Relaxed surfaces of ZnSnF4 (C2)

Miller indices refer to the conventional cell with roughly a = 13.2 Å, b = 5.6 Å, c = 5.0 Å, beta = 108.6°. A slab's termination, or an adsorbate's site, needn't be the most stable one. Unless it was free, the lattice is the bulk crystal's, which may come from another functional.

A (100) slab (16 F, 4 Sn and 4 Zn atoms), relaxed in r2SCAN+rVV10:
24
Lattice="5.0363 0 0 0 5.5663 0 0 0 25.8198" pbc="T T F"
Sn 2.732 4.956 7.44
F 1.761 3.147 7.922
F 0.926 0.134 8.11
F 3.416 1.036 8.979
F 3.77 4.071 9.133
Zn 2.352 2.558 9.716
Zn 4.964 0.012 9.838
F 1.331 4.25 10.5
F 1.029 1.435 10.6
F 3.912 0.003 11.609
F 3.212 2.88 11.601
Sn 2.265 4.553 12.471
Sn 4.867 1.77 13.349
F 3.921 0.097 14.219
F 3.221 2.786 14.21
F 1.067 4.218 15.22
F 0.765 1.466 15.32
Zn 2.168 2.796 15.982
Zn 4.78 5.341 16.104
F 3.362 1.288 16.687
F 3.717 3.82 16.84
F 1.17 2.917 17.71
F 0.335 0.364 17.898
Sn 4.4 2.173 18.38

A (100) slab (24 F, 6 Sn and 6 Zn atoms), relaxed in r2SCAN+rVV10 with the first 14 atoms held:
36
Lattice="5.0363 0 0 0 5.5663 0 0 0 32.1092" pbc="T T F"
Sn 2.263 4.763 12.39
Sn 4.869 1.98 13.429
F 3.812 0.231 14.172
F 3.157 2.918 14.289
F 0.769 4.007 15.161
F 0.826 1.314 15.352
Zn 2.096 2.781 16.055
Zn 4.614 5.318 16.055
F 3.366 1.314 16.757
F 3.423 4.007 16.948
F 1.035 2.918 17.821
F 0.38 0.231 17.938
Sn 4.359 1.98 18.68
Sn 1.929 4.763 19.719
Sn 2.767 5.083 7.415
F 1.796 3.279 7.907
F 0.976 0.287 8.095
F 3.478 1.203 8.935
F 3.798 4.225 9.114
Zn 2.402 2.692 9.706
Zn 4.999 0.174 9.812
F 1.344 4.367 10.443
F 1.125 1.533 10.621
F 3.909 0.188 11.543
F 3.249 3.071 11.608
F 0.943 3.071 20.501
F 0.283 0.188 20.566
F 3.067 1.533 21.488
F 2.848 4.367 21.666
Zn 4.229 0.174 22.297
Zn 1.79 2.692 22.403
F 0.394 4.225 22.995
F 0.714 1.203 23.174
F 3.216 0.287 24.014
F 2.396 3.279 24.202
Sn 1.425 5.083 24.694
